Relaxed structures from a DFT study of Cu on La's site in La2O3 (P-3m1)

They can include metastable forms and reference structures, such as a clean host or a free molecule. Learned potentials proposed many of the starting structures, and made any amorphous part.

A periodic cell (CuLa47O72, charge -1, net moment 1 μB), relaxed in r2SCAN:
120
Lattice="0 13.632 0 11.8057 -6.816 0 0 -6.816 -12.2535" pbc="T T T"
O 5.908 -7.983 -11.41
O 9.847 -7.965 -11.369
O 7.848 -4.569 -11.36
O 11.791 -4.549 -11.359
O 1.958 -1.112 -11.396
O 5.874 -1.15 -11.375
O 9.797 -1.147 -11.372
O 3.928 2.292 -11.366
O 7.84 2.266 -11.374
O 0.034 -4.591 -11.276
O 4.068 -4.475 -11.348
O 1.932 5.752 -11.295
Cu 1.128 -6.152 -11.148
La 7.873 -9.096 -10.707
La 5.852 -5.717 -10.7
La 9.825 -5.703 -10.701
La 0.035 -2.296 -10.701
La 3.888 -2.309 -10.705
La 7.831 -2.295 -10.713
La 11.773 -2.278 -10.704
La 1.963 1.148 -10.699
La 5.872 1.129 -10.704
La 9.8 1.128 -10.698
La 3.915 4.596 -10.704
O 0.042 6.848 -9.409
O 9.819 -10.213 -9.227
O 7.901 -6.849 -9.179
O 11.802 -6.795 -9.195
O 9.81 -3.39 -9.194
O 3.95 0.045 -9.173
O 7.853 -0.015 -9.196
O 1.981 3.42 -9.222
O 5.924 3.396 -9.176
O 4.18 -6.997 -9.051
O 5.929 -3.387 -9.134
O 1.959 -3.12 -9.045
La 3.933 -4.538 -7.762
La 2.041 5.713 -7.787
La 0.074 9.117 -7.806
La 9.831 -7.944 -7.681
La 7.854 -4.535 -7.68
La 1.964 -1.131 -7.676
La 5.893 -1.132 -7.668
La 9.814 -1.147 -7.704
La 0.003 2.289 -7.698
La 3.948 2.271 -7.678
La 7.882 2.272 -7.686
La 5.904 5.675 -7.663
O 9.891 1.132 -7.108
O 0.023 4.595 -7.104
O 1.987 7.952 -7.083
O 11.771 -9.091 -7.016
O 5.908 -5.654 -7.002
O 9.835 -5.664 -7.025
O 3.96 -2.273 -6.997
O 7.873 -2.256 -6.999
O 5.917 1.139 -6.994
O 1.962 1.185 -7.016
O 3.928 4.517 -6.982
O 7.905 4.517 -6.987
O 3.922 -4.544 -5.269
O 11.791 -4.512 -5.267
O 9.845 -1.133 -5.269
O 1.98 5.682 -5.256
O 0.023 9.082 -5.293
O 9.837 -7.933 -5.211
O 7.864 -4.53 -5.216
O 1.954 -1.135 -5.219
O 5.893 -1.126 -5.181
O 7.898 2.249 -5.238
O 3.943 2.261 -5.215
O 5.902 5.68 -5.189
La 11.797 -9.109 -4.596
La 5.884 -5.668 -4.583
La 9.838 -5.663 -4.579
La 3.917 -2.285 -4.583
La 7.878 -2.256 -4.563
La 9.876 1.141 -4.62
La 1.958 1.151 -4.574
La 3.933 4.529 -4.561
La 7.876 4.531 -4.562
La 0.016 4.562 -4.62
La 1.974 7.95 -4.615
La 5.91 1.159 -4.547
O 11.804 -6.769 -3.051
O 5.869 -3.425 -3.053
O 9.839 -3.395 -3.075
O 7.895 -0.012 -3.064
O 11.797 -0.001 -3.085
O 1.91 3.356 -3.059
O 5.948 3.395 -3.092
O 9.867 3.39 -3.088
O 3.908 6.835 -3.068
O 1.951 10.204 -3.079
O 3.835 0.014 -3.008
O 7.886 6.825 -3.036
La 7.847 -4.56 -1.563
La 11.793 -4.541 -1.555
La 5.888 -1.161 -1.57
La 1.95 -1.12 -1.561
La 9.835 -1.143 -1.562
La 7.852 2.246 -1.556
La 11.792 2.274 -1.562
La 1.952 5.692 -1.569
La 5.883 5.662 -1.563
La 9.82 5.69 -1.558
La 3.917 9.089 -1.557
La 3.862 2.218 -1.423
O 9.826 -5.67 -0.88
O 3.894 -2.261 -0.896
O 7.871 -2.284 -0.92
O 11.804 -2.288 -0.885
O 5.888 1.1 -0.933
O 9.833 1.13 -0.895
O 3.9 4.537 -0.946
O 7.86 4.528 -0.915
O 11.793 4.545 -0.892
O 5.881 7.936 -0.905
O 1.951 7.962 -0.898
O 1.859 1.09 -0.757

A periodic cell (CuLa47O72, charge -2), relaxed in r2SCAN:
120
Lattice="0 13.632 0 11.8057 -6.816 0 0 -6.816 -12.2535" pbc="T T T"
O 11.743 -11.309 -11.471
O 5.946 -7.976 -11.366
O 3.806 -4.619 -11.385
O 9.817 -1.162 -11.387
O 1.982 -1.09 -11.409
O 0.003 2.318 -11.369
O 3.948 2.285 -11.366
O 1.976 5.843 -11.391
O 9.86 -7.956 -11.348
Cu 2.759 -6.129 -11.277
O 7.867 -4.563 -11.347
O 5.874 -1.16 -11.346
O 7.893 2.243 -11.345
La 7.901 -9.114 -10.701
La 5.881 -5.71 -10.696
La 9.868 -5.67 -10.696
La 0.064 -2.316 -10.731
La 3.861 -2.321 -10.706
La 7.861 -2.285 -10.701
La 5.899 1.123 -10.695
La 9.931 1.122 -10.727
La 1.965 1.164 -10.7
La 0.026 4.624 -10.708
La 3.949 4.569 -10.701
O 1.98 3.485 -9.266
O 9.877 -10.243 -9.192
O 7.879 -6.816 -9.178
O 5.844 -3.459 -9.231
O 9.84 -3.423 -9.194
O 3.92 0.031 -9.19
O 7.827 -0.035 -9.162
O 0.013 0.079 -9.197
O 5.893 3.385 -9.21
O 4.164 -6.946 -9.063
O 1.969 -3.068 -9.095
O 11.562 -0.146 -9.077
La 3.928 -4.534 -7.755
La 1.965 5.743 -7.784
La 0.009 9.108 -7.767
La 9.827 -7.963 -7.709
La 7.877 -4.572 -7.682
La 11.804 -4.536 -7.667
La 1.974 -1.111 -7.668
La 5.917 -1.144 -7.702
La 9.854 -1.135 -7.686
La 7.873 2.244 -7.694
La 3.931 2.272 -7.664
La 5.883 5.68 -7.685
O 7.872 4.5 -7.052
O 1.965 8.006 -7.108
O 11.786 -9.064 -7.019
O 5.906 -5.654 -7.006
O 9.851 -5.686 -7.014
O 3.961 -2.263 -7.009
O 7.861 -2.322 -7.039
O 5.89 1.131 -7.019
O 1.964 1.202 -7.014
O 9.839 1.164 -7.014
O 0.037 4.528 -7.009
O 3.897 4.519 -7.02
O 9.772 -7.98 -5.299
O 3.934 -4.542 -5.263
O 5.966 -1.159 -5.286
O 1.97 5.78 -5.344
O 0.005 9.101 -5.285
O 7.873 -4.563 -5.218
O 1.978 -1.094 -5.168
O 9.839 -1.126 -5.216
O 0.002 2.27 -5.166
O 3.926 2.257 -5.167
O 7.872 2.256 -5.228
O 5.898 5.682 -5.229
La 11.775 -9.059 -4.598
La 5.891 -5.678 -4.586
La 9.842 -5.728 -4.562
La 3.974 -2.254 -4.59
La 7.896 -2.296 -4.587
La 5.904 1.094 -4.57
La 9.863 1.152 -4.593
La 7.846 4.526 -4.597
La 0.057 4.582 -4.592
La 3.878 4.572 -4.602
La 1.96 7.998 -4.624
La 1.954 1.16 -4.48
O 11.558 -6.981 -3.18
O 1.985 3.725 -3.208
O 5.908 -3.414 -3.061
O 4.193 -0.143 -3.131
O 9.841 3.405 -3.065
O 3.926 6.834 -3.06
O 7.853 6.777 -3.057
O 0.028 6.875 -3.094
O 9.819 -3.409 -3.017
O 7.869 -0.012 -3.028
O 5.904 3.385 -3.022
O 1.973 10.246 -3.05
O 1.949 1.164 -1.876
La 1.982 -1.151 -1.596
La 5.919 -1.144 -1.561
La 9.838 -1.134 -1.555
La 3.971 2.279 -1.588
La 7.868 2.255 -1.55
La 1.984 5.726 -1.591
La 5.895 5.662 -1.55
La 9.822 5.654 -1.581
La 0.009 9.114 -1.556
La 3.943 9.097 -1.558
La 7.876 -4.561 -1.549
La 11.752 -4.502 -1.545
O 9.825 -5.713 -0.928
O 3.93 -2.274 -0.885
O 7.9 -2.298 -0.88
O 5.904 1.14 -0.873
O 9.853 1.14 -0.893
O 3.928 4.515 -0.895
O 7.84 4.516 -0.885
O 0.019 4.591 -0.942
O 5.903 7.938 -0.891
O 1.97 8.004 -0.896
O 0.032 11.389 -0.892
